Relaxed structures from a DFT study of an adlayer of CH3O on Si-terminated Mo3Si(110)

They can include metastable forms and reference structures, such as a clean host or a free molecule. Learned potentials proposed many of the starting structures, and made any amorphous part.

A slab (C19H57Mo48O19Si24), relaxed in rev-vdW-DF2 with the first 32 atoms held:
167
Lattice="11.9807 0 0 -3.9936 11.2955 0 0 0 25" pbc="T T F"
Si 5.99 0 6
Si 9.984 1.412 6
Si 1.997 2.824 6
Si 5.99 4.236 6
Si -1.997 5.648 6
Si 1.997 7.06 6
Si 5.99 8.472 6
Si -1.997 9.884 6
Mo 0.499 0.706 6.865
Mo 3.494 0.706 6.865
Mo -0.499 3.53 6.865
Mo 8.486 3.53 6.865
Mo 4.493 6.354 6.865
Mo 7.488 6.354 6.865
Mo 0.499 9.178 6.865
Mo 3.494 9.178 6.865
Mo 7.987 0.706 7.729
Mo 5.99 2.118 7.729
Mo 3.994 3.53 7.729
Mo 1.997 4.942 7.729
Mo 0 6.354 7.729
Mo -1.997 7.766 7.729
Mo 7.987 9.178 7.729
Mo 5.99 10.589 7.729
Mo 1.498 2.118 8.594
Mo 10.483 2.118 8.594
Mo 6.489 4.942 8.594
Mo 9.485 4.942 8.594
Mo 2.496 7.766 8.594
Mo 5.491 7.766 8.594
Mo -1.498 10.589 8.594
Mo 1.498 10.589 8.594
Si 11.971 0.024 9.42
Si 4.013 1.438 9.444
Si 7.969 2.833 9.435
Si 0.002 8.467 9.442
Si 3.98 9.882 9.417
Si 0.018 4.239 9.458
Si 4.009 5.62 9.454
Si 7.971 7.035 9.469
Mo -2.52 9.176 10.246
Mo 6.504 0.733 10.35
Mo 6.521 9.203 10.323
Mo 9.439 0.657 10.38
Mo 2.51 3.53 10.364
Mo 1.5 6.322 10.354
Mo -1.467 6.426 10.351
Mo 5.443 3.481 10.46
Mo 2.009 0.743 11.145
Mo -0.008 2.114 11.1
Mo 9.995 3.568 11.056
Mo 8.028 4.964 11.137
Mo 3.974 7.734 11.085
Mo 1.969 9.129 11.077
Mo 0.018 10.578 11.117
Mo 5.997 6.404 11.163
Mo 7.436 2.291 12.027
Mo 3.502 4.928 12.015
Mo 8.514 7.888 11.994
Mo 4.384 10.402 12.041
Mo 7.623 10.547 11.975
Mo 4.373 1.965 12.136
Mo 0.504 4.951 12.086
Mo -0.635 7.939 12.086
Si -2.041 10.012 12.793
Si 9.642 1.226 12.864
O 6.971 5.232 13.006
Si 5.6 8.192 13.007
Si 2.122 2.719 13.11
Si -1.77 5.09 13.117
O 0.825 11.287 13.091
Si 6.533 0.351 13.236
O 11.327 1.16 13.156
O 2.555 7.836 13.189
O -2.139 6.826 13.491
O 7.081 8.944 13.642
O 0.656 3.492 13.734
Si 6.091 3.653 13.727
O 4.771 4.79 13.736
Si 1.34 6.686 13.746
H 7.715 6.954 13.817
O 8.953 2.31 13.943
H 3.629 9.44 13.902
O 5.416 11.055 13.894
C 7.358 5.988 14.139
H -0.276 9.952 14.106
C 2.744 8.856 14.168
H 1.864 9.488 14.176
O 5.04 2.379 14.348
O 0.278 7.963 14.308
C 0.065 10.971 14.258
H 3.255 0.403 14.352
C -0.236 1.142 14.531
H 0.843 1.198 14.541
O 5.013 7.644 14.537
O -2.494 10.318 14.467
H 8.142 5.456 14.671
O 2.464 2.113 14.85
O 10.041 4.557 14.753
H 6.487 6.136 14.771
H 3.522 5.825 14.915
C -2.045 7.175 14.869
H -1.903 8.247 14.913
O 6.621 0.212 14.952
H 11.442 0.195 14.963
H -0.7 1.987 15.041
C 0.684 4.066 15.026
C 4.068 4.898 14.957
H 0.153 5.011 14.975
C 7.443 8.806 15.03
H 3.396 4.045 15.071
H 8.501 8.702 15.068
H 0.706 10.997 15.12
H 2.899 8.415 15.15
O 6.755 3.916 15.269
H 1.703 4.258 15.329
H -1.184 6.683 15.288
H 4.956 9.707 15.335
C 5.217 10.755 15.267
C 8.763 2.242 15.356
O 1.923 6.532 15.366
H 9.046 6.869 15.422
H 6.983 7.928 15.464
H 7.833 1.724 15.584
H 7.168 9.683 15.605
H 8.437 0.057 15.696
C 4.937 2.146 15.747
H 8.674 3.253 15.696
C 0.267 8.372 15.685
H 9.617 1.766 15.85
H 0.185 3.421 15.753
H 4.765 4.935 15.795
H -0.442 9.181 15.817
C -2.288 10.43 15.839
H 4.382 1.237 15.937
C 4.954 7.561 15.941
H 6.119 10.954 15.857
H 1.248 8.714 16.018
C 10.136 4.726 16.145
H -1.312 10.863 16.102
H 5.936 2.046 16.173
C 2.142 2.135 16.22
H 4.428 2.959 16.27
H 5.606 6.758 16.327
H 3.931 7.321 16.255
C 2.516 11.003 16.26
H -3.056 11.086 16.283
H 1.085 1.897 16.432
H -0.044 7.559 16.354
H -2.371 9.459 16.373
H 2.974 10.008 16.372
H -1.014 5.376 16.467
H 5.253 8.482 16.471
H 10.303 3.755 16.639
C 6.786 4.293 16.599
H 9.215 5.162 16.566
H 1.473 10.93 16.612
H 2.356 3.106 16.704
H 7.126 5.344 16.718
C 1.866 6.119 16.689
H 2.739 1.387 16.768
H 2.703 5.434 16.932
H 0.93 5.592 16.949
H 7.021 0.388 16.97
H 5.812 4.204 17.114
H 7.496 3.656 17.164
H 1.951 6.992 17.367

A slab (C19H57Mo48O19Si24), relaxed in rev-vdW-DF2 with the first 32 atoms held:
167
Lattice="11.9807 0 0 -3.9936 11.2955 0 0 0 25" pbc="T T F"
Si 5.99 0 6
Si 9.984 1.412 6
Si 1.997 2.824 6
Si 5.99 4.236 6
Si -1.997 5.648 6
Si 1.997 7.06 6
Si 5.99 8.472 6
Si -1.997 9.884 6
Mo 0.499 0.706 6.865
Mo 3.494 0.706 6.865
Mo -0.499 3.53 6.865
Mo 8.486 3.53 6.865
Mo 4.493 6.354 6.865
Mo 7.488 6.354 6.865
Mo 0.499 9.178 6.865
Mo 3.494 9.178 6.865
Mo 7.987 0.706 7.729
Mo 5.99 2.118 7.729
Mo 3.994 3.53 7.729
Mo 1.997 4.942 7.729
Mo 0 6.354 7.729
Mo -1.997 7.766 7.729
Mo 7.987 9.178 7.729
Mo 5.99 10.589 7.729
Mo 1.498 2.118 8.594
Mo 10.483 2.118 8.594
Mo 6.489 4.942 8.594
Mo 9.485 4.942 8.594
Mo 2.496 7.766 8.594
Mo 5.491 7.766 8.594
Mo -1.498 10.589 8.594
Mo 1.498 10.589 8.594
Si 11.97 0.024 9.42
Si 4.013 1.438 9.444
Si 7.969 2.833 9.434
Si 0.002 8.468 9.442
Si 3.98 9.882 9.418
Si 0.018 4.239 9.458
Si 4.009 5.62 9.455
Si 7.97 7.035 9.469
Mo -2.52 9.176 10.245
Mo 6.505 0.734 10.349
Mo 6.521 9.203 10.324
Mo 9.44 0.658 10.381
Mo 2.51 3.53 10.364
Mo 1.5 6.322 10.355
Mo -1.468 6.426 10.35
Mo 5.443 3.481 10.459
Mo 2.01 0.744 11.145
Mo -0.008 2.115 11.1
Mo 9.995 3.569 11.058
Mo 8.028 4.964 11.135
Mo 3.974 7.734 11.087
Mo 1.969 9.13 11.077
Mo 0.018 10.579 11.117
Mo 5.996 6.404 11.163
Mo 7.436 2.292 12.026
Mo 3.5 4.927 12.016
Mo 8.515 7.889 11.994
Mo 4.386 10.404 12.042
Mo 7.623 10.547 11.975
Mo 4.372 1.966 12.135
Mo 0.504 4.95 12.085
Mo -0.634 7.941 12.085
Si -2.038 10.014 12.792
Si 9.644 1.229 12.866
O 6.967 5.23 13.001
Si 5.602 8.196 13.008
Si 2.122 2.723 13.113
Si -1.77 5.097 13.117
O 0.829 11.289 13.091
Si 6.536 0.354 13.238
O 11.329 1.158 13.156
O 2.554 7.839 13.188
O -2.142 6.833 13.486
O 7.085 8.94 13.647
O 0.651 3.49 13.734
Si 6.088 3.652 13.726
O 4.769 4.791 13.736
Si 1.34 6.686 13.745
H 7.71 6.952 13.807
O 8.958 2.312 13.948
H 3.626 9.442 13.905
O 5.42 11.056 13.895
C 7.354 5.987 14.132
H -0.27 9.955 14.11
C 2.742 8.858 14.168
H 1.861 9.49 14.177
H 3.256 0.405 14.347
O 5.037 2.38 14.349
O 0.276 7.961 14.307
C 0.068 10.975 14.257
C -0.23 1.129 14.53
H 0.848 1.193 14.538
O 5.014 7.655 14.54
O -2.484 10.316 14.47
H 8.139 5.457 14.664
O 10.039 4.573 14.755
H 6.482 6.135 14.762
O 2.463 2.119 14.852
H 3.538 5.843 14.918
C -2.06 7.193 14.862
H -1.92 8.265 14.897
O 6.623 0.22 14.954
H 11.456 0.175 14.952
C 0.675 4.066 15.025
C 4.071 4.909 14.959
H 0.149 5.013 14.971
C 7.432 8.8 15.04
H 11.282 1.965 15.05
H 3.388 4.064 15.076
H 8.493 8.762 15.093
H 0.709 11.008 15.121
H 2.895 8.415 15.151
O 6.754 3.916 15.267
H 1.693 4.254 15.333
H -1.202 6.704 15.292
C 5.212 10.776 15.27
C 8.771 2.261 15.362
O 1.923 6.531 15.363
H 9.027 6.89 15.409
H 4.933 9.733 15.352
H 7.019 7.888 15.452
H 7.839 1.75 15.6
H 7.09 9.646 15.626
H 8.44 0.094 15.689
C 4.933 2.151 15.749
H 8.685 3.276 15.689
C 0.263 8.37 15.684
H 0.169 3.423 15.75
H 4.77 4.936 15.795
H -0.448 9.176 15.816
C -2.28 10.438 15.842
H 4.377 1.243 15.941
H 9.625 1.79 15.861
C 4.96 7.575 15.943
H 6.116 10.97 15.859
H 1.243 8.716 16.016
C 10.137 4.751 16.147
H -1.306 10.877 16.102
H 5.931 2.05 16.176
C 2.139 2.143 16.222
H 4.423 2.966 16.269
H 5.604 6.764 16.328
H 3.936 7.346 16.262
C 2.52 11.007 16.26
H -3.053 11.091 16.282
H 1.081 1.904 16.432
H -0.043 7.556 16.353
H -2.355 9.469 16.381
H 2.979 10.013 16.369
H -1.006 5.397 16.461
H 5.272 8.492 16.471
H 10.299 3.783 16.647
C 6.789 4.296 16.596
H 9.22 5.197 16.566
H 1.476 10.931 16.612
H 2.351 3.115 16.706
H 7.126 5.349 16.712
C 1.871 6.119 16.687
H 2.734 1.396 16.772
H 2.712 5.439 16.93
H 7.023 0.391 16.972
H 0.938 5.589 16.95
H 5.817 4.204 17.115
H 7.504 3.663 17.159
H 1.952 6.995 17.364

A slab (C19H57Mo48O19Si24), relaxed in rev-vdW-DF2 with the first 32 atoms held:
167
Lattice="11.9807 0 0 -3.9936 11.2955 0 0 0 25" pbc="T T F"
Si 5.99 0 6
Si 9.984 1.412 6
Si 1.997 2.824 6
Si 5.99 4.236 6
Si -1.997 5.648 6
Si 1.997 7.06 6
Si 5.99 8.472 6
Si -1.997 9.884 6
Mo 0.499 0.706 6.865
Mo 3.494 0.706 6.865
Mo -0.499 3.53 6.865
Mo 8.486 3.53 6.865
Mo 4.493 6.354 6.865
Mo 7.488 6.354 6.865
Mo 0.499 9.178 6.865
Mo 3.494 9.178 6.865
Mo 7.987 0.706 7.729
Mo 5.99 2.118 7.729
Mo 3.994 3.53 7.729
Mo 1.997 4.942 7.729
Mo 0 6.354 7.729
Mo -1.997 7.766 7.729
Mo 7.987 9.178 7.729
Mo 5.99 10.589 7.729
Mo 1.498 2.118 8.594
Mo 10.483 2.118 8.594
Mo 6.489 4.942 8.594
Mo 9.485 4.942 8.594
Mo 2.496 7.766 8.594
Mo 5.491 7.766 8.594
Mo -1.498 10.589 8.594
Mo 1.498 10.589 8.594
Si 4.003 1.431 9.447
Si 7.976 2.834 9.444
Si 0.027 4.248 9.414
Si 7.967 7.043 9.431
Si 0.007 8.484 9.435
Si 4.004 9.883 9.412
Si 11.977 0.001 9.459
Si 4.023 5.625 9.472
Mo 6.511 0.743 10.327
Mo 1.515 6.322 10.35
Mo -1.446 6.439 10.26
Mo -2.52 9.174 10.315
Mo 9.488 0.697 10.388
Mo 2.529 3.53 10.373
Mo 5.467 3.482 10.444
Mo 6.519 9.212 10.367
Mo -0.036 2.146 11.038
Mo 10.022 3.602 11.027
Mo 8.065 4.996 11.148
Mo 3.983 7.722 11.13
Mo 1.965 9.15 11.054
Mo 0.018 10.593 11.098
Mo 1.977 0.763 11.22
Mo 5.997 6.441 11.182
Mo 7.491 2.224 11.984
Mo 3.501 4.897 12.05
Mo 0.464 4.984 12.028
Mo 8.562 7.72 11.959
Mo -0.589 7.848 12.016
Mo 4.391 10.445 11.978
Mo 4.419 1.979 12.119
Mo 7.437 10.734 12.076
Si -1.909 5.632 12.782
O 6.937 5.25 13.003
Si 5.606 8.45 13.046
Si 2.126 2.684 13.139
O 0.817 11.251 13.052
Si 6.542 0.241 13.189
O 2.563 7.773 13.224
Si -2.347 10.485 13.153
O -2.124 8.732 13.438
O 0.527 3.337 13.548
H 10.34 3.008 13.747
Si 6.143 3.613 13.724
O 7.122 9.059 13.733
O 4.791 4.728 13.757
Si 1.371 6.603 13.764
H 7.465 7.064 13.776
O 10.863 0.533 13.934
O 8.611 1.904 13.93
Si 9.172 0.31 14.031
H 8.817 3.882 14.042
H 3.561 9.405 14.019
C 7.242 6.059 14.129
H -0.339 9.949 14.079
C 2.678 8.797 14.219
H 1.779 9.405 14.171
C 0.072 10.948 14.224
O 5.077 2.341 14.332
C 9.393 3.009 14.304
O 0.255 7.8 14.332
H 3.334 0.443 14.372
O -1.869 5.455 14.521
O 5.026 7.736 14.506
H -0.145 4.897 14.688
H 8.079 5.652 14.678
H 8.674 7.636 14.737
C -2.333 8.094 14.714
H 0.523 1.359 14.821
O 2.427 2.203 14.839
C 0.427 3.988 14.825
H 6.357 6.147 14.758
H -1.59 7.331 14.779
O -2.465 10.773 14.831
O 6.652 0.208 14.899
C 4.178 4.965 15.006
H 3.777 5.964 14.962
C 11.507 1.049 15.101
H 0.734 10.923 15.072
O 6.923 3.801 15.23
H 1.42 4.233 15.171
H 3.38 4.239 15.164
H 2.763 8.351 15.206
C 7.132 9.221 15.168
O 1.925 6.331 15.348
H 9.558 3.004 15.389
H 8.004 9.802 15.421
H 10.936 1.889 15.483
H -0.096 3.359 15.549
H -2.254 8.797 15.521
H 6.247 9.75 15.504
O 9.162 0.042 15.719
C 4.991 2.108 15.731
C 0.202 8.179 15.713
H 7.186 8.241 15.652
H 4.91 4.909 15.816
H -0.365 9.102 15.819
H 11.527 0.293 15.89
H 4.411 1.213 15.94
C 9.923 5.475 15.901
C 4.881 7.818 15.904
H 5.999 1.973 16.126
H 1.198 8.349 16.121
C 2.542 10.833 16.133
C 2.191 2.439 16.213
H 9.334 4.617 16.246
H 3.948 7.328 16.214
H 1.632 10.223 16.222
C -2.088 10.817 16.172
H 4.519 2.943 16.255
H 9.406 6.388 16.257
H -0.29 7.408 16.321
H 4.855 8.851 16.282
H 3.402 10.179 16.314
H -1.021 11.05 16.315
H -1.08 5.431 16.421
H 5.7 7.286 16.428
H 8.158 1.68 16.525
H 1.143 2.28 16.51
H 2.461 3.457 16.531
C 6.931 4.233 16.556
H 7.073 5.329 16.638
H 1.322 0.283 16.702
C 1.849 5.982 16.689
H -2.288 9.867 16.709
C 8.931 0.936 16.781
H 2.801 1.762 16.821
H 6.491 0.279 16.945
H 0.976 5.345 16.922
H 2.758 5.429 16.997
H 9.855 1.473 17.069
H 7.766 3.749 17.096
H 6.01 3.974 17.11
H 1.787 6.878 17.337
H 8.597 0.367 17.665
